Relaxed structures from a DFT study of a free-standing (10-10) film of 6 cation layers cut from wurtzite (P63mc) ZnO; 2×1 cell, with 5 H2O taken up on each face per 34 Å² cell

They can include metastable forms, forms that only their symmetry keeps from distorting, and reference structures, such as a clean host or a free molecule. Many lattices were held, and may come from another functional. Learned potentials proposed many of the starting structures, and made any amorphous part.

A film (20 H, 34 O and 24 Zn atoms), relaxed in r2SCAN+rVV10:
78
Lattice="6.4613 0 0 0 5.2 0 0 0 38.9" pbc="T T F"
H 1.351 1.985 6.997
O 1.462 1.435 7.776
H 0.689 1.658 8.352
H 2.69 2.061 8.747
H 5.092 2.31 9.287
O 3.388 2.356 9.387
O 6.06 2.407 9.438
H 3.252 3.351 9.546
H 3.399 0.258 9.586
H 0.051 3.906 9.74
H 1.388 4.785 9.959
O 3.011 4.747 10.107
O 0.391 4.781 10.086
H 6.223 2.118 10.388
H 3.226 2.099 11.063
O 0 1.906 11.985
O 3.235 1.919 12.041
Zn 3.246 5.079 11.99
Zn 0.033 5.172 11.99
Zn 1.54 2.563 12.91
Zn 4.925 2.56 12.914
O 1.641 4.523 12.948
O 4.875 4.531 12.897
O 1.629 1.947 14.783
O 4.85 1.946 14.78
Zn 1.632 5.174 14.796
Zn 4.864 5.171 14.772
Zn 0.01 2.57 15.713
Zn 3.239 2.58 15.711
O 0.01 4.547 15.715
O 3.255 4.553 15.716
O 0.009 1.954 17.58
O 3.238 1.957 17.579
Zn 0.009 5.179 17.579
Zn 3.244 5.183 17.579
Zn 1.624 2.581 18.513
Zn 4.854 2.582 18.51
O 1.627 4.557 18.511
O 4.857 4.556 18.515
O 1.619 1.961 20.38
O 4.85 1.96 20.376
Zn 1.622 5.184 20.376
Zn 4.853 5.185 20.378
Zn 0.002 2.591 21.31
Zn 3.236 2.586 21.311
O 0.007 4.566 21.314
O 3.237 4.563 21.313
Zn 0.006 0.003 23.179
O 3.234 1.97 23.179
O 6.45 1.977 23.177
Zn 3.235 5.193 23.176
Zn 1.612 2.606 24.094
Zn 4.841 2.604 24.117
O 1.616 4.579 24.112
O 4.856 4.578 24.115
O 1.598 1.969 25.946
Zn 1.699 0.01 25.982
Zn 4.775 0.008 25.978
O 4.825 1.977 25.996
Zn 6.454 2.53 26.901
Zn 3.205 2.623 26.902
O 0.005 4.569 26.852
O 3.239 4.555 26.909
H 0.012 4.751 27.83
H 3.472 4.772 28.507
O 0.221 2.204 28.785
O 2.841 2.235 28.807
H 1.845 2.241 28.933
H 3.181 1.36 29.154
H 6.44 0.809 29.344
H 6.292 2.916 29.303
O 6.306 5.013 29.503
O 3.634 5.063 29.457
H 4.602 4.967 29.607
H 0.54 4.721 30.146
H 2.541 4.323 30.547
O 1.768 4.102 31.123
H 1.881 4.651 31.903

A film (20 H, 34 O and 24 Zn atoms), relaxed in r2SCAN+rVV10:
78
Lattice="6.4613 0 0 0 5.2 0 0 0 38.1" pbc="T T F"
H 5.061 0.163 6.976
O 4.648 0.859 7.492
H 5.388 1.374 7.916
H 3.223 1.861 8.036
H 0.856 2.221 8.478
O 2.605 2.288 8.651
O 6.38 2.435 8.694
H 2.885 3.256 8.782
H 3.676 5.162 8.77
H 0.195 3.978 8.991
H 1.5 4.876 9.222
O 0.493 4.877 9.313
O 3.092 4.651 9.358
H 6.349 2.197 9.683
H 3.09 2.086 10.297
Zn 0.046 0.007 11.225
O 6.442 1.941 11.234
Zn 3.259 5.078 11.213
O 3.205 1.916 11.271
Zn 4.887 2.583 12.135
O 4.894 4.553 12.131
Zn 1.528 2.582 12.166
O 1.648 4.541 12.182
O 1.612 1.955 14.029
O 4.83 1.958 14.004
Zn 1.627 5.182 14.035
Zn 4.857 5.183 14.005
Zn 6.448 2.578 14.948
O 0.002 4.555 14.95
Zn 3.227 2.584 14.952
O 3.25 4.559 14.951
O 3.226 1.959 16.818
O 6.455 1.958 16.814
Zn 3.234 5.185 16.816
Zn 6.46 5.183 16.815
Zn 1.609 2.585 17.747
Zn 4.841 2.586 17.749
O 1.616 4.56 17.745
O 4.847 4.56 17.751
O 1.609 1.961 19.614
O 4.84 1.961 19.612
Zn 1.612 5.186 19.611
Zn 4.844 5.186 19.615
Zn 3.226 2.585 20.545
Zn 6.454 2.587 20.545
O 3.227 4.56 20.545
O 6.46 4.562 20.545
O 3.228 1.958 22.41
O 6.444 1.963 22.409
Zn 3.228 5.181 22.41
Zn 6.46 5.188 22.412
Zn 1.605 2.588 23.327
O 1.609 4.561 23.342
O 4.849 4.561 23.346
Zn 4.836 2.586 23.353
O 1.597 1.949 25.179
O 4.824 1.957 25.23
Zn 1.698 5.189 25.213
Zn 4.774 5.187 25.209
Zn 6.454 2.51 26.136
Zn 3.204 2.602 26.136
O 0.003 4.549 26.083
O 3.238 4.535 26.139
H 0.014 4.733 27.061
H 3.479 4.757 27.733
O 0.224 2.191 28.021
O 2.844 2.222 28.043
H 1.848 2.227 28.169
H 3.186 1.346 28.387
H 6.294 2.903 28.538
H 6.446 0.795 28.574
O 6.316 4.998 28.731
O 3.645 5.05 28.681
H 4.614 4.953 28.831
H 0.552 4.709 29.375
H 2.555 4.325 29.777
O 1.782 4.112 30.357
H 1.89 4.68 31.124

A film (20 H, 34 O and 24 Zn atoms), relaxed in r2SCAN+rVV10:
78
Lattice="6.4613 0 0 0 5.2 0 0 0 37.4" pbc="T T F"
H 1.408 0.176 6.985
O 1.818 0.867 7.51
H 1.077 1.38 7.934
H 3.241 1.865 8.055
H 5.606 2.224 8.495
O 3.859 2.291 8.671
O 0.083 2.437 8.711
H 3.579 3.26 8.8
H 2.788 5.166 8.783
H 6.27 3.98 9.008
H 4.966 4.879 9.237
O 5.972 4.88 9.33
O 3.372 4.654 9.372
H 0.113 2.2 9.7
H 3.37 2.09 10.314
Zn 6.415 0.01 11.243
Zn 3.202 5.082 11.226
O 0.019 1.944 11.251
O 3.255 1.92 11.287
O 1.569 4.556 12.148
Zn 1.574 2.587 12.153
Zn 4.933 2.585 12.181
O 4.812 4.544 12.197
O 1.63 1.96 14.021
O 4.848 1.955 14.044
Zn 1.604 5.185 14.023
Zn 4.834 5.182 14.051
Zn 0.012 2.578 14.965
Zn 3.234 2.584 14.968
O 3.211 4.558 14.968
O 6.459 4.554 14.967
O 0.002 1.954 16.83
O 3.232 1.955 16.833
Zn 3.224 5.18 16.834
Zn 6.458 5.178 16.833
Zn 1.616 2.579 17.765
Zn 4.848 2.578 17.765
O 1.61 4.554 17.767
O 4.841 4.555 17.765
O 1.617 1.956 19.629
O 4.847 1.957 19.633
Zn 1.611 5.181 19.631
Zn 4.84 5.18 19.631
Zn 0.004 2.585 20.562
Zn 3.23 2.582 20.564
O 3.225 4.559 20.568
O 6.457 4.561 20.564
O 0.018 1.974 22.43
O 3.231 1.967 22.433
Zn 3.216 5.19 22.432
Zn 6.456 5.199 22.427
Zn 4.856 2.601 23.346
Zn 1.625 2.604 23.375
O 1.598 4.579 23.378
O 4.842 4.574 23.354
Zn 1.654 0.013 25.246
Zn 4.757 0.012 25.215
O 4.878 1.97 25.202
O 1.659 1.983 25.252
O 6.434 4.549 26.112
O 3.209 4.572 26.147
Zn 0.027 2.511 26.172
Zn 3.274 2.639 26.155
H 6.318 4.72 27.086
H 3.114 4.83 27.699
O 6.317 2.085 28.027
O 3.718 2.311 28.068
H 4.724 2.311 28.16
H 3.419 1.412 28.39
H 6.11 0.691 28.599
H 0.44 2.596 28.615
O 5.83 4.922 28.729
O 3.145 5.069 28.688
H 4.083 4.856 28.904
H 6.448 4.497 29.346
H 2.151 4.01 29.466
O 1.41 3.497 29.89
H 1.821 2.806 30.415

A film (20 H, 34 O and 24 Zn atoms), relaxed in r2SCAN+rVV10:
78
Lattice="6.4613 0 0 0 5.2 0 0 0 36.2" pbc="T T F"
H 2.472 0.616 7.025
H 1.94 3.091 6.998
O 1.763 4.048 7.118
H 5.988 2.07 7.192
O 2.673 1.508 7.352
H 3.637 1.546 7.504
H 0.956 4.156 7.701
O 5.482 1.762 7.951
H 5.823 0.832 8.147
H 2.828 4.078 8.311
H 5.432 4.149 8.665
O 6.275 4.622 8.757
O 3.48 4.013 9.075
H 3.372 3.093 9.494
H 6.368 2.215 9.717
Zn 3.28 0.073 10.603
O 3.277 1.974 10.631
Zn 0.02 5.106 10.602
O 0.016 1.963 10.658
Zn 1.711 2.63 11.537
O 1.647 4.601 11.542
Zn 4.808 2.623 11.608
O 4.873 4.588 11.602
Zn 1.639 0.024 13.411
O 1.631 2.003 13.406
Zn 4.873 0.019 13.453
O 4.878 1.995 13.458
Zn 0.036 2.629 14.372
Zn 3.243 2.62 14.365
O 0.037 4.602 14.373
O 3.244 4.597 14.366
Zn 0.026 0.027 16.237
Zn 3.252 0.024 16.231
O 0.026 2.003 16.237
O 3.252 2 16.23
Zn 1.641 2.628 17.168
Zn 4.868 2.626 17.165
O 1.641 4.602 17.169
O 4.868 4.603 17.167
Zn 1.641 0.029 19.031
Zn 4.869 0.028 19.034
O 1.642 2.003 19.031
O 4.869 2.004 19.033
Zn 0.027 2.629 19.962
Zn 3.253 2.626 19.969
O 0.026 4.604 19.963
O 3.253 4.602 19.97
Zn 0.039 0.031 21.827
Zn 3.246 0.023 21.834
O 0.04 2.005 21.826
O 3.247 2 21.834
Zn 4.876 2.622 22.747
O 4.881 4.597 22.741
Zn 1.642 2.626 22.788
O 1.634 4.605 22.793
Zn 4.813 0.025 24.592
O 4.878 1.99 24.597
Zn 1.716 0.031 24.662
O 1.652 2.002 24.657
O 0.021 4.564 25.542
Zn 0.025 2.507 25.597
Zn 3.285 2.674 25.597
O 3.282 4.575 25.568
H 6.373 4.816 26.482
H 3.378 0.493 26.704
O 3.487 1.413 27.124
O 6.282 2.022 27.442
H 5.439 1.549 27.535
H 2.836 1.479 27.889
H 5.83 3.432 28.051
O 5.491 4.362 28.247
H 0.964 1.557 28.498
H 3.645 4.147 28.695
O 2.681 4.109 28.847
H 5.998 4.671 29.006
O 1.771 1.45 29.081
H 1.948 0.493 29.202
H 2.479 3.218 29.174

A film (20 H, 34 O and 24 Zn atoms), relaxed in r2SCAN+rVV10:
78
Lattice="6.4613 0 0 0 5.2 0 0 0 36.7" pbc="T T F"
H 1.29 5.168 6.985
H 5.993 1.581 7.524
O 5.31 2.278 7.509
O 0.982 0.464 7.749
H 5.696 3.003 8.029
H 3.725 2.088 8.13
H 2.204 1.64 8.292
H 0.608 4.983 8.39
O 2.867 2.307 8.576
H 3.196 3.943 8.95
H 4.674 4.441 9.322
O 3.69 4.701 9.336
O 6.231 4.162 9.469
H 6.405 3.27 9.855
H 3.162 2.11 10.22
Zn 6.46 0.044 11.095
O 0.014 1.95 11.101
O 3.238 1.936 11.2
Zn 3.258 5.124 11.232
Zn 1.536 2.589 12.071
Zn 4.947 2.597 12.066
O 1.618 4.561 12.061
O 4.878 4.56 12.134
O 1.632 1.966 13.936
O 4.857 1.971 13.939
Zn 1.625 5.19 13.938
Zn 4.868 5.197 13.978
Zn 0.014 2.587 14.879
Zn 3.245 2.596 14.871
O 0.026 4.562 14.891
O 3.236 4.57 14.883
O 0.016 1.965 16.744
O 3.248 1.968 16.738
Zn 3.246 5.192 16.748
Zn 0.019 5.19 16.753
Zn 1.634 2.59 17.672
Zn 4.861 2.59 17.676
O 1.634 4.564 17.682
O 4.861 4.566 17.68
O 1.633 1.965 19.536
O 4.861 1.966 19.543
Zn 1.633 5.19 19.543
Zn 4.861 5.189 19.547
Zn 0.02 2.59 20.469
Zn 3.244 2.588 20.477
O 0.019 4.565 20.474
O 3.245 4.564 20.481
O 0.027 1.968 22.335
O 3.233 1.964 22.343
Zn 0.026 5.194 22.338
Zn 3.233 5.187 22.345
Zn 1.628 2.593 23.297
Zn 4.864 2.587 23.254
O 1.621 4.573 23.306
O 4.868 4.563 23.254
O 4.862 1.964 25.107
Zn 4.796 5.199 25.103
Zn 1.699 0.01 25.173
O 1.633 1.979 25.168
Zn 0.007 2.489 26.108
Zn 3.268 2.654 26.102
O 0.005 4.547 26.055
O 3.265 4.555 26.08
H 6.357 4.799 26.995
H 3.356 0.479 27.222
O 3.464 1.4 27.636
O 6.258 2.023 27.958
H 5.419 1.545 28.052
H 2.813 1.473 28.4
H 5.808 3.434 28.566
O 5.471 4.365 28.763
H 0.942 1.563 29.014
H 3.621 4.155 29.194
O 2.656 4.114 29.336
H 5.98 4.673 29.52
O 1.748 1.456 29.598
H 1.926 0.498 29.715
H 2.456 3.226 29.672

A film (20 H, 34 O and 24 Zn atoms), relaxed in r2SCAN+rVV10:
78
Lattice="6.4613 0 0 0 5.2 0 0 0 37.3" pbc="T T F"
H 4.524 5.151 7.025
H 2.752 1.567 7.541
O 2.068 2.264 7.525
O 4.203 0.451 7.781
H 2.454 2.989 8.046
H 0.484 2.073 8.158
H 5.425 1.626 8.326
H 3.827 4.972 8.423
O 6.09 2.293 8.608
H 6.413 3.928 8.985
H 1.43 4.43 9.354
O 0.444 4.688 9.37
O 2.986 4.152 9.5
H 3.158 3.259 9.885
H 6.381 2.099 10.254
Zn 3.217 0.033 11.126
O 3.23 1.94 11.134
O 6.455 1.925 11.234
Zn 0.017 5.113 11.268
Zn 1.702 2.588 12.101
Zn 4.752 2.58 12.104
O 4.835 4.552 12.096
O 1.637 4.552 12.171
O 1.607 1.962 13.973
O 4.842 1.958 13.969
Zn 1.62 5.188 14.017
Zn 4.836 5.181 13.973
Zn 3.225 2.577 14.914
Zn 6.455 2.586 14.904
O 3.239 4.553 14.93
O 6.448 4.561 14.918
O 3.224 1.954 16.779
O 6.456 1.956 16.771
Zn 3.229 5.178 16.795
Zn 6.452 5.181 16.783
Zn 1.606 2.578 17.711
Zn 4.842 2.579 17.707
O 1.607 4.555 17.718
O 4.843 4.554 17.724
O 1.607 1.958 19.578
O 4.843 1.957 19.572
Zn 1.606 5.181 19.584
Zn 4.842 5.181 19.588
Zn 3.228 2.582 20.501
Zn 6.452 2.586 20.512
O 3.223 4.558 20.517
O 6.455 4.562 20.526
O 3.238 1.961 22.367
O 6.447 1.969 22.378
Zn 3.224 5.184 22.382
Zn 6.453 5.195 22.393
Zn 1.619 2.598 23.28
Zn 4.835 2.59 23.324
O 1.606 4.572 23.324
O 4.841 4.567 23.328
O 1.635 1.963 25.126
Zn 1.7 0 25.195
O 4.834 1.964 25.202
Zn 4.75 5.192 25.194
Zn 0.015 2.526 26.029
O 6.453 4.538 26.063
Zn 3.216 2.647 26.168
O 3.228 4.553 26.163
H 6.381 4.711 27.043
H 3.159 0.677 27.415
O 2.987 1.57 27.797
H 1.43 1.848 27.944
O 0.444 2.106 27.928
H 6.414 1.346 28.313
O 6.093 4.91 28.688
H 3.828 2.393 28.876
H 5.429 4.243 28.972
H 0.487 4.693 29.139
H 2.456 0.413 29.251
O 4.204 3.072 29.518
H 2.752 4.192 29.759
O 2.071 4.891 29.775
H 4.521 2.571 30.275

A film (20 H, 34 O and 24 Zn atoms), relaxed in r2SCAN+rVV10:
78
Lattice="6.4613 0 0 0 5.2 0 0 0 37.8" pbc="T T F"
H 5.044 0.667 7.007
O 4.995 1.603 7.218
H 5.774 1.785 7.796
H 3.759 2.109 8.201
H 1.367 2.383 8.748
O 3.07 2.403 8.856
O 0.401 2.477 8.912
H 3.194 3.399 8.997
H 3.04 0.337 9.069
H 6.395 3.948 9.201
H 5.057 4.839 9.431
O 6.057 4.834 9.534
O 3.441 4.809 9.557
H 0.243 2.168 9.855
H 3.241 2.137 10.522
Zn 6.431 0.004 11.444
Zn 3.22 5.11 11.448
O 0.004 1.935 11.451
O 3.232 1.95 11.5
O 1.589 4.556 12.348
Zn 1.542 2.585 12.375
Zn 4.924 2.587 12.374
O 4.825 4.548 12.402
O 1.615 1.957 14.237
O 4.835 1.957 14.243
Zn 1.601 5.182 14.225
Zn 4.832 5.184 14.256
Zn 3.224 2.584 15.172
Zn 6.456 2.576 15.173
O 3.208 4.558 15.169
O 6.456 4.553 15.168
O 3.219 1.957 17.037
O 6.454 1.955 17.037
Zn 3.216 5.183 17.033
Zn 6.454 5.18 17.033
Zn 1.606 2.583 17.971
Zn 4.836 2.583 17.964
O 1.604 4.557 17.969
O 4.835 4.558 17.96
O 1.603 1.962 19.837
O 4.833 1.961 19.828
Zn 1.604 5.187 19.831
Zn 4.835 5.186 19.825
Zn 3.221 2.588 20.763
Zn 6.445 2.59 20.762
O 3.222 4.563 20.761
O 6.449 4.565 20.76
O 3.222 1.966 22.629
O 6.437 1.97 22.627
Zn 3.222 5.189 22.625
Zn 6.452 5.196 22.625
Zn 1.599 2.597 23.543
Zn 4.829 2.596 23.57
O 1.602 4.57 23.555
O 4.843 4.57 23.561
O 1.591 1.96 25.395
O 4.817 1.968 25.448
Zn 1.691 5.199 25.425
Zn 4.77 5.198 25.424
Zn 6.448 2.523 26.349
O 3.232 4.546 26.348
O 6.459 4.563 26.299
Zn 3.199 2.614 26.352
H 0.007 4.749 27.277
H 3.471 4.774 27.945
O 0.207 2.215 28.239
O 2.824 2.239 28.262
H 1.824 2.243 28.364
H 3.163 1.353 28.594
H 6.27 2.943 28.729
H 6.423 0.806 28.801
O 6.298 5.011 28.944
O 3.629 5.082 28.889
H 4.595 4.988 29.052
H 0.525 4.716 29.599
H 2.541 4.388 30.004
O 1.762 4.205 30.582
H 1.81 3.27 30.793
